Relaxed structures from a DFT study of Al(CH3CH(CH2)CH3)Cp adsorbed on Al-terminated RuAl(100)

They can include metastable forms and reference structures, such as a clean host or a free molecule. Learned potentials proposed many of the starting structures, and made any amorphous part.

A slab (Al73C9H14Ru54), relaxed in rev-vdW-DF2 with the first 72 atoms held:
150
Lattice="12.6974 0 0 0 12.6974 0 0 0 27.5" pbc="T T F"
Al 0 0 6
Al 4.233 0 6
Al 8.465 0 6
Al 2.116 2.116 6
Al 6.349 2.116 6
Al 10.581 2.116 6
Al 0 4.233 6
Al 4.233 4.233 6
Al 8.465 4.233 6
Al 2.116 6.349 6
Al 6.349 6.349 6
Al 10.581 6.349 6
Al 0 8.465 6
Al 4.233 8.465 6
Al 8.465 8.465 6
Al 2.116 10.581 6
Al 6.349 10.581 6
Al 10.581 10.581 6
Ru 2.116 0 7.496
Ru 6.349 0 7.496
Ru 10.581 0 7.496
Ru 0 2.116 7.496
Ru 4.233 2.116 7.496
Ru 8.465 2.116 7.496
Ru 2.116 4.233 7.496
Ru 6.349 4.233 7.496
Ru 10.581 4.233 7.496
Ru 0 6.349 7.496
Ru 4.233 6.349 7.496
Ru 8.465 6.349 7.496
Ru 2.116 8.465 7.496
Ru 6.349 8.465 7.496
Ru 10.581 8.465 7.496
Ru 0 10.581 7.496
Ru 4.233 10.581 7.496
Ru 8.465 10.581 7.496
Al 0 0 8.993
Al 4.233 0 8.993
Al 8.465 0 8.993
Al 2.116 2.116 8.993
Al 6.349 2.116 8.993
Al 10.581 2.116 8.993
Al 0 4.233 8.993
Al 4.233 4.233 8.993
Al 8.465 4.233 8.993
Al 2.116 6.349 8.993
Al 6.349 6.349 8.993
Al 10.581 6.349 8.993
Al 0 8.465 8.993
Al 4.233 8.465 8.993
Al 8.465 8.465 8.993
Al 2.116 10.581 8.993
Al 6.349 10.581 8.993
Al 10.581 10.581 8.993
Ru 2.116 0 10.489
Ru 6.349 0 10.489
Ru 10.581 0 10.489
Ru 0 2.116 10.489
Ru 4.233 2.116 10.489
Ru 8.465 2.116 10.489
Ru 2.116 4.233 10.489
Ru 6.349 4.233 10.489
Ru 10.581 4.233 10.489
Ru 0 6.349 10.489
Ru 4.233 6.349 10.489
Ru 8.465 6.349 10.489
Ru 2.116 8.465 10.489
Ru 6.349 8.465 10.489
Ru 10.581 8.465 10.489
Ru 0 10.581 10.489
Ru 4.233 10.581 10.489
Ru 8.465 10.581 10.489
Al 2.119 2.115 11.94
Al 12.691 4.234 11.944
Al 10.582 6.343 11.945
Al 8.464 8.469 11.942
Al 4.238 0.011 11.96
Al 6.345 2.112 11.959
Al 10.579 2.116 11.951
Al 4.239 4.238 11.96
Al 8.464 4.231 11.951
Al 6.344 6.342 11.954
Al 2.123 6.377 11.973
Al 0.029 8.472 11.975
Al 4.202 8.452 11.991
Al 2.103 10.551 11.991
Al 6.36 10.586 11.963
Al 10.585 10.587 11.962
Al 8.462 12.693 11.959
Al 12.691 12.691 11.954
Ru 4.231 10.58 13.443
Ru 2.121 0.012 13.489
Ru 10.58 0.003 13.527
Ru 4.23 2.103 13.547
Ru 8.466 2.117 13.523
Ru 12.692 2.12 13.518
Ru 2.115 4.213 13.489
Ru 6.352 4.231 13.528
Ru 10.579 4.232 13.526
Ru 8.472 6.344 13.523
Ru 12.696 6.349 13.508
Ru 4.236 6.371 13.548
Ru 6.358 8.47 13.486
Ru 10.563 8.464 13.492
Ru 6.333 12.679 13.529
Ru 0.023 10.584 13.55
Ru 8.45 10.579 13.553
Ru 2.142 8.487 13.872
Al 0.013 0.006 14.769
Al 2.112 2.107 14.762
Al 6.346 2.096 14.768
Al 10.58 2.115 14.775
Al 4.232 4.234 14.763
Al 8.463 4.23 14.776
Al 12.696 4.234 14.763
Al 2.112 6.237 14.775
Al 10.588 6.348 14.772
Al 6.354 6.364 14.769
Al 8.449 8.461 14.762
Al 12.589 8.459 14.781
Al 10.583 10.583 14.766
Al 8.445 12.695 14.769
Al 6.3 10.571 14.896
Al 2.193 10.771 14.945
Al 4.225 12.652 14.873
Al 4.426 8.544 14.95
Al 2.334 8.681 16.377
H 1.57 5.848 17.047
C 4.232 9.453 17.013
C 5.544 10.272 16.96
C 3.076 10.571 17.022
C 3.849 11.894 17.012
C 5.206 11.624 17.232
H 3.372 0.102 17.399
H 6.429 9.835 17.438
H 5.949 12.4 17.439
H 3.91 6.409 17.736
H 0.411 8.006 17.912
C 1.502 7.816 17.964
H 4.228 8.875 17.955
H 2.482 10.533 17.955
C 1.745 6.3 18.059
C 3.188 5.977 18.448
H 3.36 4.889 18.479
H 12.411 5.782 18.668
H 1.844 8.303 18.898
H 0.919 4.515 19.023
C 0.751 5.604 18.992
H 3.415 6.383 19.448
H 0.855 5.993 20.018

A slab (Al73C9H14Ru54), relaxed in rev-vdW-DF2 with the first 72 atoms held:
150
Lattice="12.6974 0 0 0 12.6974 0 0 0 27.5" pbc="T T F"
Al 0 0 6
Al 4.233 0 6
Al 8.465 0 6
Al 2.116 2.116 6
Al 6.349 2.116 6
Al 10.581 2.116 6
Al 0 4.233 6
Al 4.233 4.233 6
Al 8.465 4.233 6
Al 2.116 6.349 6
Al 6.349 6.349 6
Al 10.581 6.349 6
Al 0 8.465 6
Al 4.233 8.465 6
Al 8.465 8.465 6
Al 2.116 10.581 6
Al 6.349 10.581 6
Al 10.581 10.581 6
Ru 2.116 0 7.496
Ru 6.349 0 7.496
Ru 10.581 0 7.496
Ru 0 2.116 7.496
Ru 4.233 2.116 7.496
Ru 8.465 2.116 7.496
Ru 2.116 4.233 7.496
Ru 6.349 4.233 7.496
Ru 10.581 4.233 7.496
Ru 0 6.349 7.496
Ru 4.233 6.349 7.496
Ru 8.465 6.349 7.496
Ru 2.116 8.465 7.496
Ru 6.349 8.465 7.496
Ru 10.581 8.465 7.496
Ru 0 10.581 7.496
Ru 4.233 10.581 7.496
Ru 8.465 10.581 7.496
Al 0 0 8.993
Al 4.233 0 8.993
Al 8.465 0 8.993
Al 2.116 2.116 8.993
Al 6.349 2.116 8.993
Al 10.581 2.116 8.993
Al 0 4.233 8.993
Al 4.233 4.233 8.993
Al 8.465 4.233 8.993
Al 2.116 6.349 8.993
Al 6.349 6.349 8.993
Al 10.581 6.349 8.993
Al 0 8.465 8.993
Al 4.233 8.465 8.993
Al 8.465 8.465 8.993
Al 2.116 10.581 8.993
Al 6.349 10.581 8.993
Al 10.581 10.581 8.993
Ru 2.116 0 10.489
Ru 6.349 0 10.489
Ru 10.581 0 10.489
Ru 0 2.116 10.489
Ru 4.233 2.116 10.489
Ru 8.465 2.116 10.489
Ru 2.116 4.233 10.489
Ru 6.349 4.233 10.489
Ru 10.581 4.233 10.489
Ru 0 6.349 10.489
Ru 4.233 6.349 10.489
Ru 8.465 6.349 10.489
Ru 2.116 8.465 10.489
Ru 6.349 8.465 10.489
Ru 10.581 8.465 10.489
Ru 0 10.581 10.489
Ru 4.233 10.581 10.489
Ru 8.465 10.581 10.489
Al 2.12 2.114 11.94
Al 12.691 4.234 11.943
Al 10.581 6.343 11.945
Al 8.464 8.469 11.942
Al 4.238 0.011 11.96
Al 6.345 2.112 11.959
Al 10.579 2.116 11.951
Al 4.239 4.238 11.96
Al 8.464 4.231 11.951
Al 6.344 6.342 11.954
Al 2.123 6.377 11.973
Al 0.029 8.472 11.975
Al 4.202 8.452 11.991
Al 2.103 10.551 11.991
Al 6.36 10.586 11.963
Al 10.585 10.587 11.962
Al 8.461 12.693 11.96
Al 12.691 12.691 11.954
Ru 4.231 10.58 13.443
Ru 2.121 0.011 13.489
Ru 10.58 0.002 13.527
Ru 4.23 2.102 13.547
Ru 8.465 2.116 13.523
Ru 12.692 2.12 13.518
Ru 2.115 4.213 13.489
Ru 6.351 4.231 13.528
Ru 10.579 4.231 13.526
Ru 8.472 6.344 13.523
Ru 12.696 6.348 13.507
Ru 4.236 6.371 13.548
Ru 6.358 8.47 13.486
Ru 10.563 8.464 13.492
Ru 0.023 10.583 13.55
Ru 6.332 12.679 13.53
Ru 8.45 10.579 13.553
Ru 2.142 8.486 13.87
Al 0.013 0.005 14.769
Al 2.112 2.106 14.762
Al 6.345 2.095 14.768
Al 10.58 2.114 14.775
Al 4.232 4.234 14.762
Al 8.463 4.23 14.776
Al 12.696 4.234 14.763
Al 2.112 6.237 14.774
Al 10.589 6.348 14.771
Al 6.354 6.363 14.769
Al 8.449 8.461 14.762
Al 12.588 8.459 14.781
Al 10.583 10.582 14.766
Al 8.445 12.695 14.769
Al 4.425 8.543 14.95
Al 6.3 10.57 14.894
Al 2.193 10.77 14.945
Al 4.224 12.65 14.876
Al 2.332 8.68 16.376
H 1.539 5.856 17.026
C 4.231 9.448 17.014
C 5.544 10.263 16.965
C 3.079 10.569 17.021
C 3.856 11.892 17.006
C 5.213 11.615 17.232
H 3.382 0.097 17.402
H 6.432 9.822 17.432
H 5.959 12.387 17.441
H 3.882 6.387 17.727
H 0.405 8.022 17.912
C 1.716 6.296 18.042
C 1.493 7.817 17.96
H 4.224 8.867 17.954
H 2.486 10.534 17.955
H 3.314 4.862 18.448
C 3.155 5.953 18.432
H 12.374 5.796 18.637
H 1.843 8.293 18.896
H 0.866 4.512 18.984
C 0.71 5.603 18.965
H 3.382 6.343 19.438
H 0.814 5.981 19.995

A slab (Al73C9H14Ru54), relaxed in rev-vdW-DF2 with the first 72 atoms held:
150
Lattice="12.6974 0 0 0 12.6974 0 0 0 27.5" pbc="T T F"
Al 0 0 6
Al 4.233 0 6
Al 8.465 0 6
Al 2.116 2.116 6
Al 6.349 2.116 6
Al 10.581 2.116 6
Al 0 4.233 6
Al 4.233 4.233 6
Al 8.465 4.233 6
Al 2.116 6.349 6
Al 6.349 6.349 6
Al 10.581 6.349 6
Al 0 8.465 6
Al 4.233 8.465 6
Al 8.465 8.465 6
Al 2.116 10.581 6
Al 6.349 10.581 6
Al 10.581 10.581 6
Ru 2.116 0 7.496
Ru 6.349 0 7.496
Ru 10.581 0 7.496
Ru 0 2.116 7.496
Ru 4.233 2.116 7.496
Ru 8.465 2.116 7.496
Ru 2.116 4.233 7.496
Ru 6.349 4.233 7.496
Ru 10.581 4.233 7.496
Ru 0 6.349 7.496
Ru 4.233 6.349 7.496
Ru 8.465 6.349 7.496
Ru 2.116 8.465 7.496
Ru 6.349 8.465 7.496
Ru 10.581 8.465 7.496
Ru 0 10.581 7.496
Ru 4.233 10.581 7.496
Ru 8.465 10.581 7.496
Al 0 0 8.993
Al 4.233 0 8.993
Al 8.465 0 8.993
Al 2.116 2.116 8.993
Al 6.349 2.116 8.993
Al 10.581 2.116 8.993
Al 0 4.233 8.993
Al 4.233 4.233 8.993
Al 8.465 4.233 8.993
Al 2.116 6.349 8.993
Al 6.349 6.349 8.993
Al 10.581 6.349 8.993
Al 0 8.465 8.993
Al 4.233 8.465 8.993
Al 8.465 8.465 8.993
Al 2.116 10.581 8.993
Al 6.349 10.581 8.993
Al 10.581 10.581 8.993
Ru 2.116 0 10.489
Ru 6.349 0 10.489
Ru 10.581 0 10.489
Ru 0 2.116 10.489
Ru 4.233 2.116 10.489
Ru 8.465 2.116 10.489
Ru 2.116 4.233 10.489
Ru 6.349 4.233 10.489
Ru 10.581 4.233 10.489
Ru 0 6.349 10.489
Ru 4.233 6.349 10.489
Ru 8.465 6.349 10.489
Ru 2.116 8.465 10.489
Ru 6.349 8.465 10.489
Ru 10.581 8.465 10.489
Ru 0 10.581 10.489
Ru 4.233 10.581 10.489
Ru 8.465 10.581 10.489
Al 6.354 2.117 11.945
Al 8.464 4.227 11.945
Al 10.582 6.353 11.942
Al 4.229 12.695 11.943
Al 8.466 0 11.952
Al 2.11 2.12 11.96
Al 10.581 2.115 11.952
Al 0.004 4.225 11.953
Al 4.226 4.26 11.973
Al 2.146 6.337 11.989
Al 6.32 6.356 11.974
Al 4.246 8.435 11.989
Al 8.461 8.471 11.961
Al 12.686 8.471 11.963
Al 2.111 10.594 11.961
Al 6.354 10.577 11.954
Al 10.585 10.577 11.96
Al 0.004 12.693 11.96
Ru 2.118 8.465 13.441
Ru 6.353 0.007 13.522
Ru 10.58 0.001 13.523
Ru 4.233 2.097 13.492
Ru 8.465 2.115 13.528
Ru 12.694 2.115 13.528
Ru 6.349 4.233 13.507
Ru 10.574 4.228 13.523
Ru 2.111 4.254 13.541
Ru 8.483 6.348 13.492
Ru 12.688 6.353 13.484
Ru 6.326 8.47 13.545
Ru 0.017 10.563 13.531
Ru 4.227 10.588 13.491
Ru 8.466 10.584 13.528
Ru 10.596 8.463 13.553
Ru 2.118 12.684 13.551
Ru 4.209 6.37 13.856
Al 2.114 2.12 14.764
Al 6.348 2.123 14.771
Al 10.582 2.115 14.776
Al 4.233 4.122 14.775
Al 8.457 4.232 14.77
Al 12.693 4.248 14.768
Al 6.457 6.348 14.78
Al 10.598 6.344 14.761
Al 8.462 8.466 14.765
Al 6.335 10.587 14.769
Al 10.601 10.579 14.77
Al 0.003 12.676 14.769
Al 4.237 12.683 14.762
Al 8.466 12.696 14.776
Al 1.929 6.428 14.943
Al 0.05 8.451 14.893
Al 2.125 10.533 14.878
Al 4.155 8.645 14.95
Al 4.025 6.534 16.373
C 2.128 7.32 17.002
C 0.81 8.132 16.957
C 3.276 8.444 17.012
C 2.494 9.765 17.01
C 1.139 9.484 17.234
H 12.623 7.685 17.427
H 0.391 10.253 17.446
H 2.965 10.668 17.408
H 5.601 4.942 17.616
H 2.506 4.308 17.753
H 2.129 6.742 17.943
H 3.872 8.406 17.944
C 4.91 5.734 17.971
H 3.814 3.179 18.18
H 5.566 6.522 18.391
C 3.173 3.988 18.572
C 4.035 5.142 19.092
H 2.546 3.559 19.368
H 3.358 5.935 19.466
H 5.58 3.876 19.955
C 4.89 4.675 20.275
H 5.496 5.5 20.678
H 4.267 4.276 21.091

A slab (Al73C9H14Ru54), relaxed in rev-vdW-DF2 with the first 72 atoms held:
150
Lattice="12.6974 0 0 0 12.6974 0 0 0 27.5" pbc="T T F"
Al 0 0 6
Al 4.233 0 6
Al 8.465 0 6
Al 2.116 2.116 6
Al 6.349 2.116 6
Al 10.581 2.116 6
Al 0 4.233 6
Al 4.233 4.233 6
Al 8.465 4.233 6
Al 2.116 6.349 6
Al 6.349 6.349 6
Al 10.581 6.349 6
Al 0 8.465 6
Al 4.233 8.465 6
Al 8.465 8.465 6
Al 2.116 10.581 6
Al 6.349 10.581 6
Al 10.581 10.581 6
Ru 2.116 0 7.496
Ru 6.349 0 7.496
Ru 10.581 0 7.496
Ru 0 2.116 7.496
Ru 4.233 2.116 7.496
Ru 8.465 2.116 7.496
Ru 2.116 4.233 7.496
Ru 6.349 4.233 7.496
Ru 10.581 4.233 7.496
Ru 0 6.349 7.496
Ru 4.233 6.349 7.496
Ru 8.465 6.349 7.496
Ru 2.116 8.465 7.496
Ru 6.349 8.465 7.496
Ru 10.581 8.465 7.496
Ru 0 10.581 7.496
Ru 4.233 10.581 7.496
Ru 8.465 10.581 7.496
Al 0 0 8.993
Al 4.233 0 8.993
Al 8.465 0 8.993
Al 2.116 2.116 8.993
Al 6.349 2.116 8.993
Al 10.581 2.116 8.993
Al 0 4.233 8.993
Al 4.233 4.233 8.993
Al 8.465 4.233 8.993
Al 2.116 6.349 8.993
Al 6.349 6.349 8.993
Al 10.581 6.349 8.993
Al 0 8.465 8.993
Al 4.233 8.465 8.993
Al 8.465 8.465 8.993
Al 2.116 10.581 8.993
Al 6.349 10.581 8.993
Al 10.581 10.581 8.993
Ru 2.116 0 10.489
Ru 6.349 0 10.489
Ru 10.581 0 10.489
Ru 0 2.116 10.489
Ru 4.233 2.116 10.489
Ru 8.465 2.116 10.489
Ru 2.116 4.233 10.489
Ru 6.349 4.233 10.489
Ru 10.581 4.233 10.489
Ru 0 6.349 10.489
Ru 4.233 6.349 10.489
Ru 8.465 6.349 10.489
Ru 2.116 8.465 10.489
Ru 6.349 8.465 10.489
Ru 10.581 8.465 10.489
Ru 0 10.581 10.489
Ru 4.233 10.581 10.489
Ru 8.465 10.581 10.489
Al 4.236 4.23 11.942
Al 2.11 6.349 11.945
Al 0.001 8.459 11.945
Al 10.581 10.585 11.942
Al 0.004 0.006 11.96
Al 8.477 0.005 11.963
Al 2.11 2.112 11.954
Al 6.354 2.128 11.961
Al 10.577 2.112 11.96
Al 8.461 4.228 11.96
Al 12.696 4.233 11.952
Al 10.581 6.347 11.952
Al 6.355 6.353 11.961
Al 4.239 8.493 11.973
Al 8.461 8.458 11.954
Al 2.144 10.588 11.973
Al 6.319 10.568 11.989
Al 4.22 12.667 11.989
Ru 6.347 -0.001 13.441
Ru 2.139 0.005 13.542
Ru 4.237 2.123 13.488
Ru 8.448 2.098 13.531
Ru 12.696 2.119 13.527
Ru 2.112 4.239 13.523
Ru 10.582 4.233 13.523
Ru -0.001 6.348 13.528
Ru 4.232 6.329 13.491
Ru 8.468 6.347 13.529
Ru 2.116 8.464 13.506
Ru 6.354 8.487 13.544
Ru 10.588 8.46 13.522
Ru 8.474 10.586 13.487
Ru 12.679 10.58 13.492
Ru 6.346 4.219 13.552
Ru 10.566 12.695 13.552
Ru 4.256 10.602 13.856
Al 0.003 0.002 14.763
Al 2.131 2.12 14.769
Al 10.561 2.113 14.77
Al 4.228 4.216 14.761
Al 8.462 4.211 14.769
Al 12.696 4.231 14.776
Al 10.58 6.347 14.776
Al 2.116 6.356 14.77
Al 6.35 6.352 14.765
Al 4.232 8.354 14.778
Al 0.008 8.466 14.771
Al 8.471 8.48 14.768
Al 2.009 10.58 14.776
Al 10.566 10.577 14.762
Al 4.309 0.18 14.946
Al 6.338 2.067 14.88
Al 6.536 10.661 14.947
Al 8.415 12.686 14.892
Al 4.436 10.769 16.372
C 5.97 1.3 16.998
C 6.34 11.55 17.004
C 7.653 12.363 16.968
C 5.19 12.672 17.01
C 7.326 1.017 17.234
H 8.073 1.787 17.446
H 5.497 2.198 17.406
H 8.543 11.918 17.427
H 2.94 9.1 17.611
H 2.128 12.164 17.721
H 6.328 10.963 17.942
H 4.603 12.644 17.947
C 3.682 9.843 17.969
H 1.068 10.79 18.121
H 4.507 9.243 18.402
C 1.83 11.477 18.532
C 3.022 10.685 19.076
H 1.347 12.077 19.319
H 3.767 11.408 19.461
H 1.833 9.07 19.922
C 2.584 9.806 20.253
H 3.436 9.25 20.672
H 2.136 10.406 21.061
